Relaxed crystal structures

Ta2Co2InSb (P-4m2), relaxed in r2SCAN+rVV10:
{"group": "P-4m2", "cell": {"a": 4.171, "c": 5.895}, "sites": [["In", "1a", 0, 0, 0], ["Sb", "1c", 0.5, 0.5, 0.5], ["Ta", "1b", 0.5, 0.5, 0], ["Ta", "1d", 0, 0, 0.5], ["Co", "2g", 0, 0.5, 0.2618]]}

Os2TaIn (Fm-3m), relaxed in r2SCAN+rVV10:
{"group": "Fm-3m", "cell": {"a": 6.353}, "sites": [["In", "4a", 0, 0, 0], ["Ta", "4b", 0.5, 0.5, 0.5], ["Os", "8c", 0.25, 0.25, 0.25]]}

TaFeRuIn (F-43m), relaxed in r2SCAN+rVV10:
{"group": "F-43m", "cell": {"a": 6.261}, "sites": [["In", "4a", 0, 0, 0], ["Ta", "4b", 0.5, 0.5, 0.5], ["Ru", "4c", 0.25, 0.25, 0.25], ["Fe", "4d", 0.75, 0.75, 0.75]]}

TaFeRuIn (F-43m), no spin, relaxed in r2SCAN+rVV10:
{"group": "F-43m", "cell": {"a": 6.2}, "sites": [["In", "4a", 0, 0, 0], ["Ta", "4b", 0.5, 0.5, 0.5], ["Ru", "4c", 0.25, 0.25, 0.25], ["Fe", "4d", 0.75, 0.75, 0.75]]}

LiTaCoIn (F-43m), relaxed in r2SCAN+rVV10:
{"group": "F-43m", "cell": {"a": 6.089}, "sites": [["In", "4a", 0, 0, 0], ["Ta", "4b", 0.5, 0.5, 0.5], ["Co", "4c", 0.25, 0.25, 0.25], ["Li", "4d", 0.75, 0.75, 0.75]]}

Ta2Ir2InSb (P-4m2), relaxed in r2SCAN+rVV10:
{"group": "P-4m2", "cell": {"a": 4.37, "c": 6.165}, "sites": [["In", "1a", 0, 0, 0], ["Sb", "1c", 0.5, 0.5, 0.5], ["Ta", "1b", 0.5, 0.5, 0], ["Ta", "1d", 0, 0, 0.5], ["Ir", "2g", 0, 0.5, 0.259]]}

InGa2As3 (I-4m2), relaxed in r2SCAN+rVV10:
{"group": "I-4m2", "cell": {"a": 4.085, "c": 17.466}, "sites": [["In", "2a", 0, 0, 0], ["Ga", "4e", 0, 0, 0.3292], ["As", "2c", 0, 0.5, 0.25], ["As", "4f", 0, 0.5, 0.5923]]}

Nb2Co2InSb (P-4m2), relaxed in r2SCAN+rVV10:
{"group": "P-4m2", "cell": {"a": 4.179, "c": 5.907}, "sites": [["In", "1a", 0, 0, 0], ["Sb", "1c", 0.5, 0.5, 0.5], ["Nb", "1b", 0.5, 0.5, 0], ["Nb", "1d", 0, 0, 0.5], ["Co", "2g", 0, 0.5, 0.2617]]}
